Relaxed surfaces of TaC (P63/mmc)

Miller indices refer to the conventional cell with roughly a = 3.1 Å, c = 10.7 Å. A slab's termination, or an adsorbate's site, needn't be the most stable one. Unless it was free, the lattice is the bulk crystal's, which may come from another functional.

A (10-10) slab (16 C and 16 Ta atoms), relaxed in r2SCAN:
32
Lattice="3.1221 0 0 0 10.4986 0 0 0 26.6165" pbc="T T F"
Ta 1.561 7.874 7.73
C 0 6.473 8.319
C 0 9.274 8.319
Ta 1.561 5.321 9.357
Ta 1.561 10.426 9.357
C 0 1.261 10.111
C 0 3.988 10.111
Ta 0 7.874 10.188
Ta 1.561 2.625 10.964
C 1.561 6.498 11.055
C 1.561 9.25 11.055
Ta 0 0.047 11.994
Ta 0 5.202 11.994
C 1.561 1.287 12.851
C 1.561 3.962 12.851
Ta 1.561 7.874 12.872
Ta 0 2.625 13.745
C 0 6.536 13.766
C 0 9.211 13.766
Ta 1.561 5.297 14.623
Ta 1.561 10.451 14.623
C 0 1.248 15.561
C 0 4.001 15.561
Ta 0 7.874 15.653
Ta 1.561 2.625 16.429
C 1.561 6.511 16.505
C 1.561 9.237 16.505
Ta 0 0.072 17.259
Ta 0 5.177 17.259
C 1.561 1.224 18.298
C 1.561 4.025 18.298
Ta 0 2.625 18.887

A (10-11) slab (16 C and 16 Ta atoms), relaxed in r2SCAN with the first 15 atoms held:
32
Lattice="3.1221 0 0 1.561 10.8412 0 0 0 26.3438" pbc="T T F"
Ta 3.122 0.743 11.039
Ta 3.122 8.818 11.257
Ta 1.561 6.052 11.475
C 3.122 4.511 12.009
C 1.561 9.82 12.446
Ta 1.561 3.06 12.566
C 3.122 7.142 12.687
C 3.122 1.609 13.123
Ta 1.561 0.069 13.657
Ta 1.561 8.144 13.875
Ta 3.122 5.377 14.094
C 1.561 3.837 14.628
C 3.122 9.145 15.064
Ta 3.122 2.386 15.184
C 1.561 6.468 15.305
C 3.122 8.274 7.69
Ta 1.561 9.282 8.653
Ta 3.122 6.692 8.982
C 1.561 5.126 9.258
C 3.122 10.459 9.811
Ta 3.122 3.8 10.034
C 1.561 7.79 10.099
C 1.561 2.302 10.494
C 1.561 0.947 15.772
Ta 1.561 10.238 16.256
Ta 3.122 7.511 16.506
Ta 1.561 4.606 16.596
C 3.122 3.28 17.293
Ta 1.561 1.715 17.688
C 1.561 8.439 17.728
C 3.122 0.337 18.416
Ta 3.122 9.677 18.634

A (20-21) slab (32 C and 32 Ta atoms), relaxed in r2SCAN with the first 28 atoms held:
64
Lattice="3.1221 0 0 1.561 21.1705 0 0 0 27.4644" pbc="T T F"
C 1.561 18.994 11.472
Ta 1.561 7.004 11.746
Ta 3.122 14.928 11.858
Ta 3.122 1.682 11.969
C 1.561 10.863 12.243
C 3.122 5.541 12.466
Ta 3.122 20.135 12.528
C 1.561 13.557 12.59
C 3.122 8.236 12.813
Ta 1.561 17.416 13.087
Ta 1.561 4.17 13.199
Ta 3.122 12.095 13.31
C 3.122 0.105 13.584
C 3.122 15.954 13.807
C 3.122 2.799 13.931
Ta 1.561 9.377 13.869
C 3.122 18.648 14.154
Ta 3.122 6.658 14.428
Ta 1.561 14.583 14.539
Ta 1.561 1.337 14.651
C 3.122 10.517 14.925
C 1.561 5.196 15.148
Ta 1.561 19.789 15.21
C 3.122 13.212 15.271
C 1.561 7.891 15.495
Ta 3.122 17.071 15.768
Ta 3.122 3.825 15.88
Ta 1.561 11.75 15.992
C 3.122 8.73 7.722
Ta 1.561 18.085 7.99
C 3.122 16.614 8.387
Ta 1.561 9.847 8.555
C 3.122 19.401 8.756
Ta 3.122 7.326 9.202
Ta 1.561 15.326 9.265
C 3.122 11.176 9.524
C 1.561 5.815 9.663
C 3.122 13.91 9.854
Ta 1.561 20.408 9.941
C 1.561 8.565 10.181
Ta 3.122 17.763 10.422
Ta 1.561 12.435 10.54
Ta 3.122 4.593 10.596
C 1.561 0.451 10.884
C 1.561 16.289 11.098
C 1.561 3.161 11.237
Ta 3.122 9.754 11.224
C 3.122 20.922 16.292
C 1.561 15.604 16.503
C 1.561 2.471 16.643
Ta 3.122 9.076 16.557
C 1.561 18.311 16.86
Ta 1.561 6.2 17.007
Ta 3.122 14.186 17.112
Ta 3.122 1.006 17.324
C 1.561 10.14 17.66
Ta 3.122 19.524 17.814
C 3.122 4.975 17.865
C 1.561 12.925 18.019
Ta 3.122 11.462 18.427
Ta 1.561 3.475 18.452
C 1.561 20.541 19.001
C 3.122 2.184 19.333
Ta 1.561 0.716 19.742

A (10-12) slab (20 C and 20 Ta atoms), relaxed in r2SCAN:
40
Lattice="3.1221 0 0 0 11.8094 0 0 0 27.2768" pbc="T T F"
C 0 7.088 7.601
C 1.561 3.701 8.511
Ta 0 5.298 8.577
Ta 1.561 7.94 8.683
Ta 0 2.235 8.942
C 1.561 0.567 8.996
Ta 0 10.94 9.358
C 1.561 6.153 9.886
C 0 8.834 10.135
Ta 1.561 4.111 10.885
C 0 2.489 10.994
Ta 0 6.956 11.224
Ta 1.561 0.957 11.294
C 0 11.229 11.453
Ta 1.561 9.591 11.609
C 0 4.915 12.262
C 1.561 7.584 12.634
Ta 0 2.867 13.222
C 1.561 1.255 13.434
Ta 1.561 5.619 13.638
Ta 0 11.524 13.638
C 1.561 9.983 13.843
Ta 0 8.371 14.055
C 1.561 3.654 14.643
C 0 6.323 15.015
Ta 1.561 1.647 15.667
C 0 0.009 15.824
Ta 1.561 10.281 15.983
Ta 0 4.282 16.053
C 0 8.749 16.283
Ta 1.561 7.127 16.392
C 0 2.404 17.142
C 1.561 5.085 17.391
Ta 0 0.298 17.919
Ta 0 9.003 18.335
C 1.561 10.671 18.281
Ta 1.561 3.298 18.594
Ta 0 5.94 18.7
C 1.561 7.537 18.766
C 0 4.15 19.676
